Relaxed structures from a DFT study of Si on Al's site next to interstitial H in Al2O3 (C2/m)

They can include metastable forms and reference structures, such as a clean host or a free molecule. Learned potentials proposed many of the starting structures, and made any amorphous part.

A periodic cell (Al75HO114Si), relaxed in r2SCAN:
191
Lattice="1.3651 11.64 -5.4524 -10.4439 5.82 -5.4524 3.1743 7.275 10.9047" pbc="T T T"
Al -8.408 17.46 -9.29
O -8.185 11.636 -7.578
O -8.015 14.537 -7.582
O -8.01 17.457 -7.583
Al -5.257 12.958 -7.081
Al -5.198 15.942 -7.062
O -4.294 14.456 -6.78
O -4.131 11.555 -6.743
Al -8.373 10.176 -6.445
Al -8.355 13.097 -6.434
Al -2.451 14.52 -6.445
Al -8.326 16 -6.448
O -6.453 10.114 -5.829
O -0.56 11.635 -5.808
O -6.517 13.112 -5.768
O -6.498 15.995 -5.815
O -6.493 18.908 -5.816
O -8.485 8.737 -5.089
O -2.554 10.174 -5.077
O -8.483 11.615 -5.074
O -2.568 13.081 -5.08
O -8.502 14.551 -5.082
O -2.594 15.993 -5.083
Al -6.651 5.815 -4.453
Al -6.64 8.716 -4.459
Al -6.658 14.546 -4.454
Al -6.656 17.455 -4.457
Al -6.649 20.367 -4.458
Al -0.734 10.178 -4.441
Al -6.665 11.659 -4.428
Al -0.744 13.099 -4.446
O -4.802 8.721 -4.132
O 1.103 10.182 -4.123
O -4.816 11.64 -4.14
O 1.098 13.096 -4.125
O -4.814 14.55 -4.116
O -4.817 17.46 -4.12
Al -3.872 10.183 -3.853
Al -3.874 7.268 -3.831
Al -3.873 13.094 -3.847
Al -3.88 16.004 -3.831
O -6.963 4.358 -3.321
O -6.965 7.268 -3.319
O -1.065 8.728 -3.315
O -6.956 10.18 -3.329
O -1.055 11.639 -3.316
O -6.983 13.099 -3.296
O -1.066 14.55 -3.314
O -6.975 16.005 -3.318
O -6.978 18.916 -3.319
O -6.963 21.819 -3.322
O -3.49 4.343 -2.123
O -3.479 7.261 -2.125
O -3.48 10.18 -2.14
O -3.476 13.092 -2.135
O -3.473 16.006 -2.124
O -3.479 18.911 -2.123
Al -0.668 5.82 -1.614
Al -6.564 7.246 -1.61
Al -0.675 8.736 -1.606
Al -6.564 10.173 -1.616
Al -0.658 11.643 -1.608
Al -6.564 13.094 -1.597
Al -0.654 14.553 -1.613
Al -6.571 16.005 -1.612
Al -0.662 17.467 -1.614
Al -6.57 18.915 -1.613
Al -6.568 21.822 -1.612
O 0.236 4.346 -1.307
O -5.639 5.781 -1.32
O 0.246 7.284 -1.296
O -5.633 8.712 -1.326
O 0.274 10.186 -1.322
O -5.63 11.633 -1.325
O 0.281 13.097 -1.323
O -5.629 14.553 -1.316
O 0.278 16.011 -1.327
O -5.633 17.46 -1.321
O -5.626 20.367 -1.326
Al -3.799 5.802 -0.99
Al -3.794 8.723 -0.998
Al -3.788 11.636 -1.002
Al 2.122 13.093 -0.997
Al -3.788 14.547 -0.998
Al -3.792 17.458 -0.987
Al -3.785 20.375 -1
O -1.969 2.9 -0.356
O -1.966 5.812 -0.364
O -1.968 8.733 -0.364
O -7.856 10.182 -0.368
O -1.958 11.641 -0.367
O -7.862 13.099 -0.362
O -1.951 14.549 -0.37
O -1.952 17.463 -0.358
O -3.954 7.269 0.369
O -3.95 10.188 0.362
O 1.958 11.637 0.365
O -3.945 13.1 0.365
O 1.965 14.546 0.364
O -3.938 16.011 0.375
O -3.945 18.902 0.391
O -3.94 21.825 0.357
Al -2.122 4.36 0.994
Al -2.121 7.271 0.994
Al -2.121 10.187 0.997
Al -8.017 11.638 0.997
Al -2.113 13.093 0.999
Al -2.086 15.98 0.976
Al -2.1 18.929 0.971
O -0.279 4.362 1.332
O -0.28 7.27 1.331
O -6.176 8.727 1.325
O -0.28 10.187 1.323
O -6.177 11.642 1.321
O -0.27 13.095 1.318
O -6.182 14.55 1.321
O -0.252 16 1.306
O -6.195 17.451 1.303
O -0.263 18.908 1.328
O -6.185 20.383 1.305
Al 0.667 2.912 1.613
Al 0.657 5.816 1.619
Al -5.241 7.272 1.62
Al 0.653 8.73 1.614
Al -5.242 10.185 1.609
Al 0.663 11.639 1.609
Al -5.24 13.097 1.61
Al 0.671 14.547 1.607
Al -5.247 16.005 1.606
Al 0.679 17.454 1.615
Al -5.28 18.916 1.602
Al -5.228 21.822 1.611
O -2.437 5.818 2.133
O -2.432 8.731 2.127
O -2.429 11.648 2.133
O -2.417 14.556 2.127
O -2.341 17.403 2.142
O -2.381 20.393 2.083
O 1.072 2.911 3.32
O 1.069 5.822 3.322
O 1.055 8.739 3.32
O -4.835 10.188 3.314
O 1.048 11.661 3.32
O -4.84 13.099 3.318
O 1.008 14.589 3.329
O -4.847 16.014 3.314
O 1.132 17.451 3.31
O 1.097 20.358 3.319
H -3.002 18.841 3.547
Al -2.02 8.746 3.83
Al -2.023 11.681 3.839
Al -2.038 14.64 3.836
Si -2.115 17.658 3.8
O -1.09 7.283 4.127
O -1.095 10.211 4.122
O -6.987 11.634 4.127
O -1.11 13.16 4.13
O -6.995 14.554 4.125
O -1.196 16.203 4.09
Al 0.756 4.367 4.456
Al 0.751 7.28 4.456
Al 0.744 10.196 4.453
Al -5.148 11.64 4.453
Al 0.732 13.118 4.456
Al -5.154 14.553 4.454
Al 0.739 16.049 4.459
Al 0.835 18.901 4.459
O -3.319 8.726 5.063
O 2.573 10.191 5.08
O -3.317 11.648 5.085
O 2.57 13.111 5.076
O -3.322 14.557 5.087
O 2.587 16.002 5.089
O 0.6 5.82 5.815
O 0.591 8.73 5.815
O 0.587 11.656 5.815
O -5.309 13.097 5.816
O 0.572 14.576 5.807
Al 2.419 8.73 6.447
Al -3.462 10.194 6.438
Al 2.412 11.642 6.443
Al 2.42 14.561 6.439
O -1.621 10.185 6.763
O -1.636 13.09 6.78
Al -0.696 8.728 7.07
Al -0.697 11.637 7.071
O 2.116 7.274 7.585
O 2.096 10.185 7.578
O 2.107 13.102 7.579
Al 2.53 7.271 9.288
Al 2.481 10.173 9.291
